Relaxed structures from a DFT study of gaseous MgI; name: magnesium monoiodide

They can include metastable forms and fragments. An ion may have rearranged or come apart. Learned potentials proposed many of the starting structures.

The neutral form of MgI (1 I and 1 Mg atoms, doublet), relaxed in ωB97X-D3(BJ):
2
pbc="F F F"
Mg -0.032 -0.451 -1.188
I 0.032 0.451 1.188

The cation of MgI (1 I and 1 Mg atoms, charge +1, singlet), relaxed in ωB97X-D3(BJ):
2
pbc="F F F"
Mg -0.069 -0.438 -1.129
I 0.069 0.438 1.129

The anion of MgI (1 I and 1 Mg atoms, charge -1, singlet), relaxed in ωB97X-D3(BJ):
2
pbc="F F F"
Mg -0.079 -0.502 -1.295
I 0.079 0.502 1.295
